Relaxed structures: Fm-3m Ag(111) on Pnma Ca2Sn(001)

11 cells of Ag(111) on 2 of Ca2Sn(001), with [2-31] along [100]; the film is strained by +4.5% and −4.0% in the plane and +0.0% along its normal. The learned potential PET-MAD placed the film on the substrate, for up to three pairs of terminations. DFT then relaxed up to 6 Å on each side of the interface, with the rest of the substrate held and the rest of the film rigid, and the same atoms of each slab alone.

The interface (Ag55Ca40Sn20), relaxed in r2SCAN+rVV10:
115
Lattice="0 7.9072 0 -10.081 0 0 0 0 48" pbc="T T F"
Ca -6.301 3.78 7.215
Ca -1.261 3.78 7.215
Sn -8.822 2.051 7.78
Sn -3.781 2.051 7.78
Ca -8.829 6.814 7.911
Ca -3.788 6.814 7.911
Ca -6.302 1.148 9.377
Ca -1.262 1.148 9.377
Sn -6.306 5.927 9.68
Sn -1.266 5.927 9.68
Ca -8.821 3.787 10.461
Ca -3.78 3.787 10.461
Ca -8.818 7.76 11.669
Ca -3.778 7.76 11.669
Sn -6.301 1.98 12.414
Sn -1.26 1.98 12.414
Ca -6.301 5.196 12.779
Ca -1.26 5.196 12.779
Ca -8.821 2.712 14.132
Ca -3.78 2.712 14.132
Sn -8.821 5.927 14.497
Sn -3.78 5.927 14.497
Ca -6.301 0.179 15.206
Ca -1.26 0.179 15.206
Ca -6.301 4.132 16.47
Ca -1.26 4.132 16.47
Sn -8.821 1.973 17.179
Sn -3.78 1.973 17.179
Ca -8.821 6.665 17.544
Ca -3.78 6.665 17.544
Ca -6.301 1.242 18.897
Ca -1.26 1.242 18.897
Sn -6.301 5.934 19.262
Sn -1.26 5.934 19.262
Ca -8.821 3.775 19.972
Ca -3.78 3.775 19.972
Ca -8.821 7.728 21.236
Ca -3.78 7.728 21.236
Sn -6.301 1.98 21.945
Sn -1.26 1.98 21.945
Ca -6.301 5.196 22.31
Ca -1.26 5.196 22.31
Ca -8.821 2.712 23.663
Ca -3.78 2.712 23.663
Sn -8.821 5.927 24.028
Sn -3.78 5.927 24.028
Ca -6.302 0.181 24.719
Ca -1.255 0.171 24.744
Ca -6.293 4.043 25.947
Ca -1.259 4.086 25.945
Sn -8.819 1.848 26.618
Sn -3.785 1.869 26.64
Ca -8.783 6.702 27.149
Ca -3.809 6.72 27.131
Ca -1.246 1.099 28.61
Ca -6.329 1.143 28.663
Sn -6.288 5.64 28.829
Sn -1.246 5.792 28.778
Ca -8.853 3.756 29.041
Ca -3.731 3.814 29.053
Ag -6.537 3.51 31.222
Ag -7.556 6.442 31.238
Ag -0.193 7.139 31.192
Ag -8.435 1.422 31.282
Ag -4.78 5.742 31.336
Ag -2.92 7.853 31.263
Ag -1.065 2.129 31.421
Ag -2.023 4.929 31.396
Ag -5.694 0.643 31.5
Ag -3.818 2.662 31.597
Ag -9.382 4.294 31.691
Ag -8.592 7.629 33.634
Ag -1.259 0.416 33.701
Ag -6.767 1.921 33.736
Ag -4.938 4.068 33.73
Ag -7.659 4.769 33.743
Ag -3.137 6.208 33.682
Ag -4.004 1.086 33.818
Ag -9.508 2.55 33.806
Ag -2.166 3.345 33.782
Ag -0.396 5.568 33.801
Ag -5.877 6.895 33.754
Ag -6.961 0.238 36.078
Ag -9.711 0.957 36.078
Ag -2.379 1.676 36.078
Ag -5.128 2.395 36.078
Ag -7.878 3.113 36.078
Ag -0.546 3.832 36.078
Ag -3.296 4.551 36.078
Ag -6.045 5.27 36.078
Ag -8.794 5.989 36.078
Ag -1.463 6.708 36.078
Ag -4.212 7.426 36.078
Ag -2.578 0.027 38.409
Ag -5.327 0.746 38.409
Ag -8.076 1.465 38.409
Ag -0.745 2.183 38.409
Ag -3.494 2.902 38.409
Ag -6.243 3.621 38.409
Ag -8.993 4.34 38.409
Ag -1.661 5.059 38.409
Ag -4.41 5.777 38.409
Ag -7.16 6.496 38.409
Ag -9.909 7.215 38.409
Ag -0.956 0.532 40.762
Ag -3.706 1.251 40.762
Ag -6.455 1.97 40.762
Ag -9.204 2.688 40.762
Ag -1.873 3.407 40.762
Ag -4.622 4.126 40.762
Ag -7.372 4.845 40.762
Ag -0.04 5.564 40.762
Ag -2.789 6.283 40.762
Ag -5.539 7.001 40.762
Ag -8.288 7.72 40.762

The strained slab of Fm-3m Ag(111) alone (Ag55), relaxed in r2SCAN+rVV10:
55
Lattice="0 7.9072 0 -10.081 0 0 0 0 22.4" pbc="T T F"
Ag -5.675 0.656 6.552
Ag -8.425 1.375 6.551
Ag -1.093 2.094 6.551
Ag -3.842 2.813 6.551
Ag -6.592 3.532 6.551
Ag -9.341 4.25 6.551
Ag -2.01 4.97 6.551
Ag -4.759 5.689 6.551
Ag -7.508 6.407 6.551
Ag -0.177 7.126 6.551
Ag -2.926 7.844 6.551
Ag -1.282 0.444 8.876
Ag -4.031 1.162 8.876
Ag -6.781 1.881 8.876
Ag -9.53 2.6 8.876
Ag -2.198 3.319 8.876
Ag -4.947 4.037 8.876
Ag -7.697 4.756 8.876
Ag -0.365 5.475 8.876
Ag -3.115 6.194 8.876
Ag -5.864 6.913 8.876
Ag -8.614 7.631 8.876
Ag -6.975 0.233 11.203
Ag -9.724 0.952 11.203
Ag -2.393 1.671 11.203
Ag -5.142 2.39 11.203
Ag -7.891 3.109 11.203
Ag -0.56 3.828 11.203
Ag -3.309 4.546 11.203
Ag -6.059 5.265 11.203
Ag -8.808 5.984 11.203
Ag -1.476 6.703 11.203
Ag -4.226 7.422 11.203
Ag -2.591 0.022 13.534
Ag -5.341 0.741 13.534
Ag -8.09 1.46 13.534
Ag -0.758 2.179 13.534
Ag -3.508 2.897 13.534
Ag -6.257 3.616 13.534
Ag -9.006 4.335 13.534
Ag -1.675 5.054 13.534
Ag -4.424 5.773 13.534
Ag -7.173 6.492 13.534
Ag -9.923 7.21 13.534
Ag -0.97 0.527 15.886
Ag -3.719 1.246 15.886
Ag -6.469 1.965 15.886
Ag -9.218 2.684 15.886
Ag -1.886 3.402 15.886
Ag -4.636 4.121 15.886
Ag -7.385 4.84 15.886
Ag -0.053 5.559 15.886
Ag -2.803 6.278 15.886
Ag -5.552 6.997 15.886
Ag -8.302 7.715 15.886
